Relaxed structures: P63/mmc Os(0001) on P6222 NbSi2(0001)

3 cells of Os(0001) on 1 of NbSi2(0001), with [01-10] along [11-20]; the film is strained by +1.2% and +1.2% in the plane and −0.4% along its normal. The learned potential PET-MAD placed the film on the substrate, for up to three pairs of terminations. DFT then relaxed up to 6 Å on each side of the interface, with the rest of the substrate held and the rest of the film rigid, and the same atoms of each slab alone.

The interface (Nb6Os18Si12), relaxed in r2SCAN+rVV10:
36
Lattice="4.7846 0 0 -2.3923 4.1436 0 0 0 38.4" pbc="T T F"
Si -0.061 1.371 7.322
Si 2.446 2.779 7.32
Nb 2.393 0.003 7.382
Si 3.638 0.658 9.503
Nb 1.192 2.074 9.518
Si -1.254 3.492 9.499
Si 1.147 0.657 11.686
Nb -1.196 2.074 11.685
Si 1.248 3.491 11.689
Nb 2.392 0.002 13.879
Si 0 1.328 13.89
Si 2.39 2.82 13.89
Si 3.642 0.645 16.073
Nb 1.192 2.077 16.104
Si -1.254 3.505 16.068
Nb -1.188 2.075 18.223
Si 1.114 0.685 18.343
Si 1.287 3.462 18.334
Os 2.422 0.03 20.271
Os 0.037 1.412 20.546
Os 2.414 2.805 20.546
Os 0.816 0.018 22.625
Os 3.197 1.398 22.612
Os 0.798 2.783 22.618
Os 2.404 0.022 24.726
Os 0.01 1.406 24.742
Os 2.407 2.784 24.744
Os 0.81 0.021 26.9
Os 3.202 1.403 26.9
Os 0.81 2.784 26.9
Os 2.406 0.022 29.069
Os 0.014 1.403 29.069
Os 2.406 2.785 29.069
Os 0.812 0.023 31.141
Os 3.205 1.404 31.141
Os 0.812 2.786 31.141

The strained slab of P63/mmc Os(0001) alone (Os18), relaxed in r2SCAN+rVV10:
18
Lattice="4.7846 0 0 -2.3923 4.1436 0 0 0 24" pbc="T T F"
Os 2.4 0.015 6.703
Os 0.008 1.397 6.703
Os 2.4 2.778 6.703
Os 0.806 0.016 8.758
Os 3.198 1.397 8.758
Os 0.806 2.778 8.758
Os 2.4 0.015 10.896
Os 0.008 1.396 10.896
Os 2.4 2.777 10.896
Os 0.807 0.018 13.072
Os 3.199 1.399 13.072
Os 0.807 2.78 13.072
Os 2.402 0.018 15.24
Os 0.01 1.4 15.24
Os 2.402 2.781 15.24
Os 0.809 0.019 17.312
Os 3.201 1.401 17.312
Os 0.809 2.782 17.312
